Relaxed structures: amorphous SiO2/HfO2 with an oxide layer of 50% Gd and 50% Sr

Each slab has the added oxide between SiO2 below and HfO2 above. Learned potentials melted, quenched and relaxed it. DFT then relaxed only its middle, for up to 12 steps.

A slab (Gd4Hf24O106Si24Sr4), relaxed in r2SCAN:
162
Lattice="10.5 0 0 0 10.5 0 0 0 29" pbc="T T F"
O 9.89 1.242 5.112
O 2.17 0.05 5.153
O 4.675 0.869 5.178
O 7.197 1.579 5.355
O 4.207 8.718 5.514
O 5.341 3.475 5.633
Si 0.76 0.581 5.805
Si 3.661 10.243 5.783
Si 5.706 1.906 5.898
O 4.379 6.017 5.892
O 2.787 3.875 5.994
Si 8.631 1.666 6.105
Si 4.265 4.461 6.347
Si 4.683 7.5 6.505
O 0.191 9.733 6.512
O 1.183 1.843 6.731
O 8.65 3.185 6.694
O 0.354 4.46 6.663
O 6.298 7.531 6.766
Si 1.56 3.396 6.942
O 8.454 5.859 7.069
O 8.646 0.603 7.348
Si 9.352 4.511 7.298
O 3.704 10.429 7.408
O 5.608 1.663 7.515
Si 7.62 7.162 7.653
O 8.622 8.437 7.65
Si 9.533 9.768 7.654
O 3.813 7.754 7.861
O 4.452 4.374 7.971
Si 4.726 0.668 8.438
O 2.054 3.38 8.487
O 9.582 4.357 8.894
O 10.316 10.102 9.037
Si 3.299 4.268 9.116
O 6.989 6.93 9.138
O 5.788 10.069 9.051
O 2.712 5.751 9.253
Si 3.176 7.287 9.263
O 4.064 1.449 9.691
O 1.841 8.055 9.776
O 4.439 7.458 10.241
Si 6.03 7.34 10.377
O 8.19 10.419 10.38
O 6.194 3.54 10.546
O 3.71 3.62 10.508
Si 9.817 4.713 10.461
O 0.232 6.019 10.463
Si 6.598 10.247 10.484
Si 9.718 9.93 10.568
Sr 1.676 1.74 10.789
Si 0.701 7.496 10.845
O 9.817 8.324 10.806
Si 4.984 2.422 10.895
O 5.999 1.062 11.14
O 6.452 8.718 11.129
O 8.389 4.907 11.159
O 0.092 3.608 11.383
Si 6.856 4.64 11.525
O 6.221 6.171 11.493
O 0.103 0.151 11.662
O 1.373 7.605 12.3
O 4.598 2.51 12.508
Si 0.642 3.714 13.024
O 1.508 5.084 13.036
O 1.527 2.384 13.116
O 6.571 4.242 13.057
Si 1.821 6.599 13.557
Gd 6.429 7.586 13.563
O 6.733 9.694 13.635
Si 5.656 3.023 13.676
O 3.363 6.806 13.886
O 6.708 1.839 13.999
O 9.965 3.812 14.131
Sr 0.604 9.534 14.109
O 8.268 6.929 14.178
Si 6.669 0.359 14.702
O 0.754 7.014 14.706
O 2.868 9.843 14.831
O 4.801 3.455 14.93
Sr 2.915 1.862 15.036
Gd 9.436 5.779 15.396
O 5.514 7.574 15.527
O 5.38 0.192 15.732
O 7.96 0.479 15.697
Gd 9.283 2.238 15.766
Sr 3.892 5.456 15.795
O 0.662 0.831 15.969
O 7.966 4.091 15.984
Hf 4.109 8.878 15.955
O 1.871 3.978 16.206
O 2.878 7.499 16.807
O 8.238 6.118 17.59
Gd 6.631 0.536 17.729
Hf 7.029 4.121 17.678
O 7.99 2.281 17.756
O 10.459 2.445 17.846
O 5.445 2.705 17.789
O 5.226 9.009 17.814
O 7.882 9.16 17.828
Hf 1.091 0.587 17.88
O 5.588 5.774 17.863
O 0.486 5.899 17.907
O 0.098 9.223 17.859
Hf 1.396 3.913 18.029
Hf 6.841 7.528 18.145
Hf 1.48 7.738 18.173
O 2.521 2.022 18.343
O 2.599 9.749 18.272
O 3.101 4.437 18.93
Hf 4.245 2.551 19.297
Hf 9.169 2.311 19.438
O 8.193 4.198 19.366
Hf 9.442 5.873 19.367
Hf 4.122 9.214 19.437
Hf 9.197 9.321 19.399
Hf 4.353 5.855 19.474
O 2.979 7.432 19.512
O 8.117 0.55 19.62
O 5.012 0.618 19.693
O 8.154 7.509 19.706
O 0.157 0.619 19.772
O 0.184 4.116 19.883
O 0.194 7.614 19.894
O 5.524 7.609 19.879
O 5.405 4.143 19.983
O 4.263 2.357 21.527
O 9.514 2.351 21.523
O 4.256 5.866 21.531
O 9.508 5.861 21.523
O 4.254 9.364 21.528
O 9.504 9.361 21.521
O 1.541 2.358 21.715
O 6.79 2.359 21.715
O 1.534 5.86 21.722
O 6.782 5.861 21.724
O 1.532 9.362 21.722
O 6.782 9.36 21.723
Hf 0.419 0.61 22.007
Hf 5.669 0.611 22.01
Hf 0.425 4.106 22.006
Hf 5.674 4.108 22.011
Hf 0.419 7.611 22.008
Hf 5.667 7.612 22.016
Hf 3.006 2.358 23.109
Hf 8.258 2.356 23.106
Hf 3.005 5.861 23.113
Hf 8.257 5.859 23.108
Hf 3.002 9.362 23.112
Hf 8.255 9.359 23.108
O 1.855 0.614 23.537
O 4.298 0.611 23.484
O 7.107 0.612 23.536
O 9.548 0.605 23.481
O 1.861 4.108 23.535
O 4.301 4.109 23.48
O 7.113 4.107 23.536
O 9.552 4.105 23.474
O 1.855 7.611 23.535
O 4.296 7.616 23.488
O 7.108 7.61 23.538
O 9.548 7.611 23.478

A slab (Gd4Hf24O106Si24Sr4), relaxed in r2SCAN:
162
Lattice="10.5 0 0 0 10.5 0 0 0 29" pbc="T T F"
O 2.688 8.373 5.205
O 5.634 8.903 5.245
O 8.114 7.74 5.302
O 8.917 5.226 5.537
O 0.233 7.231 5.527
O 9.83 2.774 5.75
O 2.514 5.866 5.875
Si 4.132 8.754 5.907
O 1.936 1.716 6.025
O 7.098 3.295 5.954
Si 9.237 6.753 5.965
Si 7.04 8.724 6.049
Si 1.753 7.309 6.052
O 4.581 2.198 6.215
O 4.945 4.82 6.196
Si 8.638 3.799 6.251
O 7.721 10.191 6.268
O 3.812 10.216 6.515
O 10.269 0.332 6.621
Si 0.407 1.832 6.577
Si 5.612 3.394 6.619
Si 3.354 1.25 6.726
Si 3.883 5.871 6.77
O 4.424 7.41 6.795
Si 8.854 0.055 7.381
O 9.16 6.843 7.588
O 6.888 8.104 7.571
O 1.863 7.658 7.672
O 8.757 3.938 7.877
O 0.353 2.418 8.115
O 8.46 1.379 8.231
O 5.71 3.415 8.223
O 3.043 1.366 8.295
O 3.432 5.638 8.325
Si 8.254 7.881 8.442
O 9.001 9.326 8.425
Si 9.342 2.672 8.709
Si 2.546 6.866 8.95
Si 5.49 3.171 9.836
O 1.393 5.886 9.751
Si 3.091 1.179 9.888
O 3.386 7.79 9.931
O 7.828 7.907 9.996
O 9.907 3.473 10.051
O 6.657 2.103 10.272
O 3.999 2.508 10.317
O 3.892 10.34 10.379
O 1.558 0.951 10.453
Si 0.119 4.978 10.465
O 9.36 5.927 10.49
O 5.617 4.547 10.655
O 9.86 9.605 11.005
Si 3.374 8.956 11.069
Si 8.365 8.94 11.246
O 7.284 10.164 11.22
Gd 7.385 5.945 11.292
Si 0.766 10.343 11.419
Si 7.22 1.261 11.551
O 1.84 9.143 11.556
O 8.769 1.688 11.874
O 0.803 4.636 11.925
Sr 3.599 4.622 12.233
O 4.245 8.394 12.302
O 8.137 7.945 12.47
O 0.491 0.626 12.809
O 6.394 1.572 12.877
O 7.726 4.984 13.038
Si 9.664 1.461 13.23
Si 0.748 4.035 13.479
O 2.143 3.284 13.618
O 9.997 2.976 13.746
Si 4.042 8.901 13.896
O 4.331 10.487 13.914
O 8.786 0.619 14.316
Gd 7.079 3.338 14.273
O 5.009 4.134 14.328
O 3.382 6.11 14.29
O 2.551 8.631 14.39
O 0.554 5.344 14.464
Gd 6.463 10.38 14.547
Sr 8.689 6.532 14.609
O 5.263 8.223 14.745
Hf 1.679 7.025 15.067
Sr 3.45 1.965 15.184
O 0.005 8.135 15.2
Si 4.229 5.17 15.338
O 7.771 8.61 15.648
O 6.139 1.804 15.784
O 7.762 4.599 15.873
Hf 9.565 9.801 15.873
O 0.505 0.704 16.091
O 3.175 4.345 16.223
O 5.265 5.949 16.395
O 5.731 9.959 16.643
Hf 6.076 7.987 16.667
O 2.145 6.796 16.962
O 8.239 0.013 17.407
Hf 6.526 1.033 17.618
O 2.609 2.277 17.569
Gd 1.435 4.459 17.583
Hf 6.881 4.606 17.581
O 10.255 9.25 17.693
O 7.671 2.734 17.796
O 7.373 6.572 17.799
O 2.289 9.716 17.856
Hf 1.107 0.977 17.952
O 0.029 2.887 18.078
O 10.441 6.12 18.147
Hf 1.103 7.937 18.34
O 4.96 8.325 18.385
O 5.194 3.844 18.498
O 4.916 0.923 18.876
Sr 4.194 6.146 19.016
Hf 3.726 2.638 19.212
Hf 3.756 9.705 19.195
Hf 8.986 2.539 19.258
Hf 8.847 6.532 19.282
Hf 8.962 9.736 19.269
O 10.217 0.83 19.441
O 2.526 4.333 19.545
O 8.069 4.571 19.514
O 7.659 0.944 19.715
O 2.55 7.999 19.737
O 7.682 8.167 19.746
O 2.488 0.98 19.767
O 10.207 8.043 19.791
O 8.917 2.746 21.357
O 3.665 2.754 21.354
O 3.672 6.246 21.355
O 8.92 6.249 21.354
O 3.67 9.744 21.357
O 8.92 9.746 21.356
O 1.147 6.249 21.546
O 6.394 9.747 21.548
O 1.141 2.747 21.552
O 6.391 2.748 21.551
O 6.396 6.249 21.553
O 1.144 9.748 21.552
Hf 2.257 0.998 21.841
Hf 7.508 0.998 21.84
Hf 2.259 4.499 21.838
Hf 7.507 4.498 21.84
Hf 2.263 7.999 21.84
Hf 7.512 7.998 21.841
Hf 4.92 2.748 22.938
Hf 10.171 2.746 22.94
Hf 4.925 6.247 22.94
Hf 10.178 6.248 22.936
Hf 4.928 9.746 22.938
Hf 10.175 9.745 22.94
O 3.631 1.003 23.309
O 8.88 0.998 23.313
O 3.628 4.501 23.315
O 8.88 4.501 23.311
O 3.636 7.997 23.314
O 8.886 7.999 23.314
O 0.82 0.997 23.367
O 6.071 0.996 23.363
O 0.821 4.498 23.361
O 6.07 4.497 23.365
O 0.827 7.996 23.363
O 6.077 7.999 23.366

A slab (Gd4Hf24O106Si24Sr4), relaxed in r2SCAN:
162
Lattice="10.5 0 0 0 10.5 0 0 0 29" pbc="T T F"
O 8.064 9.692 5.17
O 6.904 7.275 5.411
O 8.141 2.042 5.611
O 1.685 6.778 5.681
O 9.667 7.594 5.685
O 1.143 9.414 5.675
O 4.306 6.373 5.807
Si 8.178 8.204 5.875
O 1.596 1.596 5.988
O 2.412 4.269 6.049
Si 8.206 0.493 6.165
Si 0.683 7.931 6.209
Si 2.838 5.842 6.334
O 10.346 3.455 6.363
Si 5.647 7.048 6.463
Si 0.858 0.258 6.556
Si 1.409 3.101 6.622
O 9.749 0.4 6.679
Si 8.802 3.103 6.688
O 8.108 4.556 6.862
O 5.395 8.51 7.193
O 6.993 0.261 7.259
O 7.948 8.412 7.495
O 6.148 6.028 7.611
O 0.767 7.976 7.839
O 2.857 6.079 7.928
Si 6.639 9.309 7.928
O 8.52 2.298 8.084
O 1.36 10.481 8.079
O 1.627 2.932 8.209
Si 7.375 5.182 8.18
O 10.441 4.671 8.865
Si 0.899 9.18 8.93
O 8.313 6.153 9.045
O 6.852 3.969 9.114
Si 8.024 2.926 9.528
Si 1.128 3.744 9.501
Si 3.308 5.698 9.479
O 6.653 9.446 9.517
O 4.376 4.526 9.901
Si 9.427 5.384 9.893
O 10.082 9.012 9.88
O 2.042 8.93 9.987
O 1.994 4.974 10.161
O 3.656 7.031 10.311
O 7.69 1.712 10.478
O 4.357 9.695 10.518
O 8.83 3.998 10.573
O 0.786 2.704 10.676
Si 3.284 8.53 10.89
Si 5.906 9.524 10.938
O 10.02 6.4 10.961
Si 9.885 8.077 11.217
Si 4.349 3.878 11.445
O 3.137 2.792 11.717
O 5.663 2.915 11.664
O 8.41 8.421 11.69
O 6.205 0.328 11.893
Si 6.867 1.825 11.876
O 5.979 8.241 11.899
Si 1.543 2.528 12.152
O 0.442 8.132 12.387
O 4.179 5.028 12.527
O 3.064 8.566 12.462
O 1.603 1.024 12.705
Sr 1.98 6.095 12.83
Si 7.327 7.896 12.806
O 7.436 6.329 13.094
Sr 4.085 0.701 13.21
O 7.695 2.199 13.172
O 0.888 3.599 13.171
Sr 8.927 4.42 13.205
Gd 1.373 9.563 13.735
O 7.412 8.892 14.068
Sr 5.534 5.476 14.433
O 2.108 7.387 14.878
O 5.1 1.702 15.086
O 5.394 7.722 15.218
O 10.336 9.114 15.218
O 3.094 10.022 15.155
O 7.432 4.192 15.297
O 10.2 5.022 15.374
O 10.477 1.201 15.528
Gd 7.173 1.974 15.467
O 2.697 3.566 15.639
Hf 0.646 3.105 15.96
Hf 3.582 8.299 15.969
Hf 7.021 8.607 16.008
O 8.175 10.478 16.018
O 8.365 7.116 16.121
Si 9.79 10.328 16.128
Gd 0.355 7.205 16.281
Hf 8.553 5.111 16.624
O 4.157 5.886 16.591
Si 3.098 4.643 16.812
Gd 4.081 1.638 17.006
O 5.135 9.383 17.023
O 9.449 3.216 17.125
O 1.636 5.223 17.243
O 2.094 8.279 17.448
O 6.217 2.144 17.492
O 1.29 2.296 17.645
O 10.153 9.718 17.668
O 3.975 3.786 17.883
O 7.056 5.723 18.017
O 9.852 5.977 18.191
O 7.33 9.225 18.192
Hf 5.031 5.579 18.683
O 3.487 10.259 18.835
Hf 10.243 2.483 18.976
Hf 5.419 9.419 18.987
O 3.261 6.151 19.141
Hf 1.715 9.496 19.083
O 8.595 1.175 19.156
Hf 1.367 5.883 19.212
Hf 6.984 2.413 19.293
Hf 8.874 9.599 19.324
O 8.551 3.796 19.463
Hf 8.313 5.884 19.586
O 5.529 7.511 19.648
O 0.476 0.503 19.735
O 5.912 0.692 19.796
O 0.648 4.109 19.796
O 5.822 4.122 19.791
O 0.841 7.773 19.765
O 8.7 7.743 19.942
O 1.892 2.394 21.384
O 7.148 2.39 21.392
O 1.897 5.889 21.384
O 7.147 5.884 21.389
O 1.892 9.387 21.383
O 7.141 9.393 21.391
O 4.617 2.39 21.578
O 9.868 2.394 21.588
O 4.62 5.89 21.586
O 9.869 5.893 21.581
O 4.616 9.393 21.586
O 9.862 9.39 21.576
Hf 0.478 0.64 21.864
Hf 5.732 0.642 21.875
Hf 0.483 4.144 21.869
Hf 5.734 4.139 21.872
Hf 0.482 7.643 21.866
Hf 5.73 7.641 21.872
Hf 3.144 2.389 22.968
Hf 8.396 2.391 22.979
Hf 3.144 5.889 22.972
Hf 8.398 5.89 22.974
Hf 3.141 9.39 22.971
Hf 8.396 9.389 22.973
O 1.845 0.64 23.337
O 1.847 4.145 23.347
O 1.849 7.642 23.341
O 7.101 7.64 23.342
O 4.287 0.644 23.396
O 7.098 0.644 23.351
O 9.54 0.636 23.392
O 4.289 4.136 23.391
O 7.099 4.14 23.35
O 9.542 4.145 23.397
O 4.29 7.639 23.396
O 9.543 7.643 23.394

A slab (Gd4Hf24O106Si24Sr4), relaxed in r2SCAN:
162
Lattice="10.5 0 0 0 10.5 0 0 0 29" pbc="T T F"
O 3.106 8.949 5.052
O 0.48 10.253 5.081
O 5.95 8.423 5.204
O 4.925 0.256 5.533
O 8.492 9.428 5.64
Si 4.584 9.181 5.73
O 8.967 1.576 5.782
Si 1.683 9.349 5.775
O 7.892 6.78 5.878
Si 9.61 0.079 5.96
Si 7.364 8.308 6.048
O 0.907 7.991 6.169
O 6.48 2.259 6.296
O 8.209 4.13 6.472
O 10.202 5.732 6.591
Si 5.309 1.259 6.737
Si 8.014 2.541 6.704
Si 8.597 5.654 6.822
O 3.987 2.076 7.105
O 2.145 10.183 7.087
Si 0.682 6.831 7.247
O 4.511 8.769 7.324
O 10.131 0.107 7.517
O 2.105 6.207 7.619
O 7.072 8.589 7.631
O 5.833 0.377 8
Si 1.116 0.447 8.08
O 1.533 2.036 8.065
O 8.243 2.182 8.276
Si 3.064 2.583 8.303
Si 5.747 9.278 8.27
O 3.358 4.165 8.371
O 8.265 6.064 8.372
O 0.012 7.313 8.652
Si 2.675 5.5 8.938
O 3.727 6.576 9.546
Si 9.226 6.783 9.47
O 1.485 10.365 9.499
O 5.368 8.72 9.739
Si 8.352 1.495 9.786
O 3.417 2.036 9.805
O 9.177 0.082 9.86
O 1.541 5.018 9.971
O 8.729 8.071 10.323
O 6.881 1.086 10.383
Si 4.271 7.756 10.531
O 9.567 5.662 10.553
O 9.133 2.41 10.859
Si 1.867 9.861 10.942
O 3.018 8.761 10.976
Si 9.371 9.421 10.975
Si 0.546 5.362 11.236
Si 3.352 1.959 11.399
O 0.445 9.397 11.552
Si 6.273 0.758 11.85
O 2.395 0.646 11.863
O 4.814 1.505 11.903
O 4.758 7.103 11.882
O 0.22 4.011 12.057
O 1.087 6.554 12.089
O 2.92 3.23 12.286
Si 9.329 3.216 12.282
O 8.682 9.712 12.365
O 5.825 9.801 12.443
Sr 6.748 5.981 12.622
O 8.003 3.986 12.659
O 7.203 1.254 13.058
O 5.133 4.171 13.371
Sr 2.849 6.875 13.474
O 9.744 2.324 13.647
Si 3.701 3.552 13.742
Gd 4.163 10.448 13.899
Hf 7.542 9.669 13.996
Gd 0.283 0.163 14.1
O 6.904 7.846 14.246
O 3.889 2.046 14.408
Gd 6.746 2.98 14.441
O 2.192 9.498 14.559
O 2.894 4.543 14.752
O 9.15 9.806 15.082
O 7.231 5.046 15.155
O 6.241 0.177 15.268
Si 10.045 2.873 15.277
O 10.466 4.433 15.43
O 4.562 6.654 15.517
O 0.671 1.755 15.595
Hf 6.568 6.659 15.908
O 1.514 7.064 15.897
O 8.585 2.754 16.019
O 4.227 9.648 16.075
O 8.681 7.151 16.367
O 5.885 2.927 16.5
Hf 3.091 5.705 16.528
Hf 2.512 8.788 16.6
Hf 10.31 5.949 16.705
Si 5.721 9.983 16.658
Sr 3.584 2.061 16.827
O 6.562 8.66 17.05
Hf 7.363 3.721 17.449
O 3.51 4.212 17.7
O 6.333 5.535 17.654
O 3.363 7.428 17.808
O 5.458 0.463 17.892
O 1.407 5.406 17.877
Hf 8.534 8.502 17.868
O 9.086 4.899 17.981
O 2.05 10.095 17.985
O 8.983 10.38 18.12
O 10.138 7.388 18.512
O 1.165 2.448 19.044
O 7.48 2.389 19
Hf 2.21 4.155 19.276
O 7.672 7.53 19.347
O 3.726 2.256 19.482
Gd 5.625 6.364 19.541
Hf 2.015 0.802 19.669
Hf 8.805 1.003 19.664
Hf 9.036 5.964 19.71
Sr 1.785 7.509 19.744
Hf 5.351 1.117 19.765
O 0.243 0.023 20.247
O 7.302 5.076 20.242
O 3.648 5.265 20.216
O 3.856 10.309 20.23
O 7.194 0.048 20.251
O 0.38 5.164 20.252
O 2.025 1.155 21.85
O 5.526 1.155 21.854
O 9.026 1.156 21.854
O 2.027 6.407 21.859
O 5.526 6.403 21.857
O 9.029 6.407 21.856
O 2.03 3.879 22.049
O 5.529 9.126 22.048
O 5.528 3.876 22.05
O 9.029 3.879 22.054
O 2.029 9.128 22.052
O 9.028 9.128 22.05
Hf 0.279 4.994 22.341
Hf 3.779 4.993 22.339
Hf 7.279 4.991 22.338
Hf 0.277 10.242 22.335
Hf 3.78 10.24 22.334
Hf 7.28 10.242 22.337
Hf 2.029 2.404 23.436
Hf 5.528 2.404 23.44
Hf 9.028 2.404 23.439
Hf 2.027 7.657 23.444
Hf 5.528 7.655 23.44
Hf 9.028 7.656 23.441
O 0.278 1.109 23.807
O 3.778 1.109 23.805
O 7.279 1.108 23.811
O 0.277 6.361 23.815
O 3.78 6.359 23.812
O 7.279 6.359 23.81
O 0.281 3.55 23.863
O 7.277 3.55 23.866
O 3.778 3.55 23.864
O 0.278 8.803 23.863
O 3.779 8.801 23.864
O 7.276 8.801 23.865

A slab (Gd4Hf24O106Si24Sr4), relaxed in r2SCAN:
162
Lattice="10.5 0 0 0 10.5 0 0 0 29" pbc="T T F"
O 5.563 3.87 5.126
O 8.309 4.967 5.14
O 2.836 3.386 5.36
O 0.028 6.51 5.399
O 0.514 9.245 5.515
O 0.252 3.848 5.623
O 1.137 1.319 5.818
Si 7.028 4.199 5.828
Si 9.777 5.136 5.862
O 6.629 0.207 6.02
O 9.182 0.542 6.039
O 7.637 2.713 6.036
Si 4.324 3.213 6.002
O 4.456 1.588 6.131
Si 1.472 2.885 6.096
Si 0.607 7.782 6.229
O 4.326 9.26 6.179
Si 0.201 0.11 6.351
Si 7.81 1.194 6.536
O 2.194 7.564 6.548
Si 5.103 0.162 6.572
O 6.644 5.121 7.123
Si 3.623 8.075 7.118
O 4.559 6.758 7.332
O 4.365 4.037 7.424
O 9.522 5.233 7.449
O 10.154 7.907 7.553
O 1.792 2.909 7.688
Si 5.218 5.362 7.891
O 0.399 10.289 7.972
O 7.838 1.337 8.137
O 5.194 0.178 8.18
O 3.38 8.829 8.544
Si 10.381 8.952 8.785
Si 9.636 4.884 9.007
Si 1.066 2.764 9.12
O 8.451 3.79 9.202
O 10.187 1.887 9.335
Si 8.567 2.176 9.321
Si 4.633 9.661 9.336
O 0.575 4.268 9.454
O 5.344 5.429 9.494
O 8.912 9.189 9.55
O 1.013 8.4 9.773
O 6.064 9.077 9.929
O 2.303 2.179 9.952
O 9.516 6.14 9.977
Si 7.596 8.959 10.602
O 3.757 10.19 10.601
O 7.714 1.855 10.658
O 5.041 1.962 10.721
Si 3.5 2.488 10.975
Si 5.066 4.971 11.015
O 3.692 4.081 11.088
O 7.663 7.398 11.086
Si 9.061 6.679 11.418
Si 1.207 8.243 11.36
Si 6.432 2.39 11.467
O 6.293 4.036 11.584
O 2.466 7.301 11.684
O 10.203 7.817 11.878
O 1.466 9.78 11.928
Si 2.965 -0.001 11.983
O 4.808 6.185 12.044
O 7.763 9.732 11.982
O 2.944 1.625 12.251
O 8.964 5.65 12.623
Si 3.401 6.596 12.848
O 6.493 1.808 12.99
O 3.712 9.918 13.242
O 8.988 2.849 13.361
O 2.786 5.291 13.553
Gd 9.884 9.434 13.773
Sr 6.063 9.7 13.814
Si 7.807 1.98 14.061
O 3.9 7.495 14.11
O 1.132 7.801 14.109
Hf 8.694 4.615 14.279
O 8.202 0.498 14.507
Sr 5.008 4.734 14.848
Hf 2.559 9.063 14.796
O 0.993 10.407 14.878
O 7.268 3.175 15.089
O 7.257 5.849 15.08
Gd 1.713 6.065 15.422
O 10.236 4.851 15.468
O 9.282 8.192 15.502
Sr 2.309 1.761 15.802
O 3.703 10.25 15.926
O 3.018 4.186 16.087
O 6.555 8.817 16.054
Hf 7.809 7.321 16.315
O 2.383 8.126 16.605
Sr 10.241 9.617 17.38
O 8.237 0.469 17.718
Gd 10.28 4.37 17.701
O 8.458 5.822 17.701
O 1.813 0.241 17.829
O 4.889 3.038 17.804
O 4.844 5.626 17.828
O 1.611 5.693 17.798
Hf 3.432 9.501 17.84
O 5.004 0.431 17.895
Hf 6.642 9.792 17.854
O 1.409 2.893 17.979
Hf 3.24 4.198 18.101
Gd 6.758 4.195 18.167
O 7.945 8.241 18.238
O 8.738 3.073 18.336
O 5.233 8.428 18.438
O 10.378 7.949 19.208
O 2.995 7.998 19.308
Hf 1.666 1.444 19.409
Hf 8.348 1.486 19.425
Hf 4.938 1.7 19.438
Hf 4.789 6.806 19.417
Hf 1.464 6.799 19.463
Hf 8.681 6.834 19.465
O 6.659 2.719 19.749
O 3.229 2.787 19.679
O 10.25 0.681 19.808
O 6.737 5.849 19.842
O 6.752 0.133 19.884
O 3.297 0.221 19.895
O 10.211 5.447 19.874
O 3.205 5.482 19.908
O 1.479 1.441 21.54
O 4.984 1.439 21.54
O 8.482 1.443 21.541
O 1.488 6.692 21.554
O 4.987 6.691 21.554
O 8.49 6.696 21.56
O 1.483 4.165 21.745
O 4.986 4.164 21.742
O 8.486 4.168 21.748
O 1.488 9.412 21.737
O 4.986 9.41 21.738
O 8.487 9.414 21.746
Hf 3.237 0.028 22.02
Hf 6.735 0.027 22.024
Hf 10.238 0.03 22.022
Hf 3.236 5.28 22.034
Hf 6.735 5.282 22.039
Hf 10.236 5.282 22.041
Hf 1.482 2.69 23.128
Hf 4.984 2.69 23.127
Hf 8.483 2.69 23.13
Hf 1.489 7.945 23.135
Hf 4.987 7.943 23.136
Hf 8.489 7.947 23.142
O 3.234 1.397 23.492
O 6.732 1.395 23.496
O 10.231 1.395 23.497
O 3.239 6.648 23.509
O 6.737 6.649 23.514
O 10.244 6.649 23.517
O 3.234 3.837 23.557
O 6.732 3.837 23.561
O 10.233 3.836 23.563
O 3.237 9.093 23.556
O 6.735 9.091 23.557
O 10.241 9.093 23.556

A slab (Gd4Hf24O106Si24Sr4), relaxed in r2SCAN:
162
Lattice="10.5 0 0 0 10.5 0 0 0 29" pbc="T T F"
O 8.124 0.929 5.184
O 7.974 6.078 5.328
O 9.106 3.44 5.385
O 7.489 8.835 5.401
O 5.513 0.102 5.497
O 0.269 1.223 5.456
Si 9.298 1.867 5.822
Si 7.098 10.354 5.846
O 2.879 0.58 5.996
O 4.642 2.486 6.089
Si 8.251 4.642 6.107
O 5.643 7.14 6.121
Si 7.268 7.373 6.082
O 6.774 4.021 6.306
O 4.247 4.987 6.343
O 1.047 9.253 6.261
Si 1.318 0.357 6.377
Si 4.408 0.924 6.381
O 2.831 7.26 6.44
Si 5.257 3.793 6.775
Si 4.265 6.544 6.763
Si 1.547 7.996 7.167
O 9.171 1.807 7.442
O 0.276 7.023 7.45
O 7.22 0.104 7.458
O 9.016 5.047 7.496
O 8.074 7.434 7.515
O 1.049 0.831 7.913
O 4.71 0.629 7.971
Si 9.333 6.546 8.07
O 5.75 8.758 8.274
O 5.366 3.629 8.388
O 4.401 6.579 8.386
Si 6.03 10.327 8.511
Si 10.263 1.562 8.595
O 2.059 8.61 8.575
O 2.837 3.448 8.948
O 0.342 2.989 9.154
Si 5.025 7.682 9.356
Si 4.317 3.426 9.559
O 9.493 6.697 9.678
O 6.6 0.049 9.97
O 9.638 0.966 9.979
Si 1.575 3.51 10.053
Si 2.26 8.951 10.088
O 4.536 2.018 10.349
O 6.014 6.819 10.312
O 3.786 8.233 10.399
O 2.617 10.466 10.455
O 4.558 4.562 10.706
O 0.826 8.5 10.653
Si 9.885 7.783 10.836
O 8.648 8.827 10.837
O 1.39 4.817 10.909
Si 3.316 1.245 11.179
O 2.161 2.402 11.232
Si 7.376 9.779 11.218
Si 5.78 5.514 11.268
Si 9.453 1.308 11.621
O 7.058 4.631 11.583
O 7.956 0.609 11.974
O 6.238 9.048 12.014
O 9.263 2.836 12.109
O 10.132 7.007 12.27
O 4.159 0.715 12.432
O 10.475 0.438 12.466
Sr 6.24 2.279 12.568
O 5.04 5.975 12.674
Gd 4.195 9.016 12.734
Sr 2.744 4.481 12.896
Gd 8.867 4.901 12.93
O 1.947 8.552 13.115
Si 0.739 7.521 13.502
O 7.483 6.428 13.801
O 1.389 6.129 14.007
Si 5.897 6.45 14.033
O 2.219 1.195 14.239
O 5.254 7.929 14.283
Gd 0.527 10.405 14.423
O 7.152 3.354 14.506
O 10.303 8.236 14.598
O 4.232 2.9 14.752
O 1.811 3.654 15.203
O 9.72 4.919 15.162
Si 2.76 2.302 15.255
O 5.528 5.532 15.319
Gd 8.834 3.039 15.906
O 9.814 1 15.998
Hf 5.725 3.541 16.017
Hf 1.111 5.432 15.974
Sr 8.489 6.988 16.138
O 2.903 6.212 16.532
O 6.332 1.621 16.632
Sr 4.976 7.741 16.588
O 2.798 1.585 16.701
O 7.364 4.192 17.124
O 0.194 6.935 17.2
O 7.093 8.736 17.551
O 0.924 9.797 17.672
O 4.498 3.922 17.816
O 1.303 4.557 17.825
O 3.932 9.325 17.918
Hf 9.988 0.833 17.96
O 9.545 2.818 18.112
Hf 2.713 0.395 18.28
Hf 6.384 0.611 18.31
Hf 3.225 5.503 18.339
O 8.309 0.283 18.721
O 7.823 6.303 18.7
O 4.766 6.763 18.738
Hf 0.709 8.075 18.688
O 4.418 1.232 18.918
O 1.145 1.607 18.989
Hf 7.732 4.302 19.088
O 6.621 2.387 19.245
O 2.323 7.097 19.334
Hf 7.612 8.13 19.339
Hf 0.692 3.518 19.369
O 9.545 8.534 19.599
Hf 4.712 3.058 19.654
Hf 4.045 8.343 19.698
O 2.699 4.122 19.912
O 5.934 9.362 19.914
O 9.555 4.493 19.999
O 5.965 4.611 20.036
O 2.498 9.688 19.984
O 0.755 0.898 21.607
O 4.254 0.905 21.604
O 7.755 0.905 21.606
O 0.758 6.148 21.611
O 4.255 6.157 21.609
O 7.754 6.158 21.611
O 0.757 3.622 21.802
O 4.256 3.63 21.805
O 7.759 3.632 21.799
O 0.755 8.872 21.792
O 4.256 8.879 21.806
O 7.754 8.879 21.805
Hf 2.505 4.744 22.094
Hf 6.007 4.748 22.09
Hf 9.509 4.746 22.093
Hf 2.504 9.992 22.085
Hf 6.005 9.996 22.091
Hf 9.506 9.995 22.087
Hf 0.755 2.155 23.192
Hf 4.254 2.157 23.19
Hf 7.756 2.161 23.188
Hf 0.755 7.41 23.191
Hf 4.255 7.407 23.195
Hf 7.755 7.411 23.196
O 2.504 0.863 23.558
O 6.002 0.867 23.561
O 9.504 0.865 23.559
O 2.503 3.304 23.622
O 6.008 3.308 23.614
O 9.506 3.307 23.619
O 2.508 6.115 23.565
O 6.003 6.117 23.564
O 9.506 6.117 23.564
O 2.5 8.557 23.617
O 6.006 8.559 23.623
O 9.509 8.559 23.615
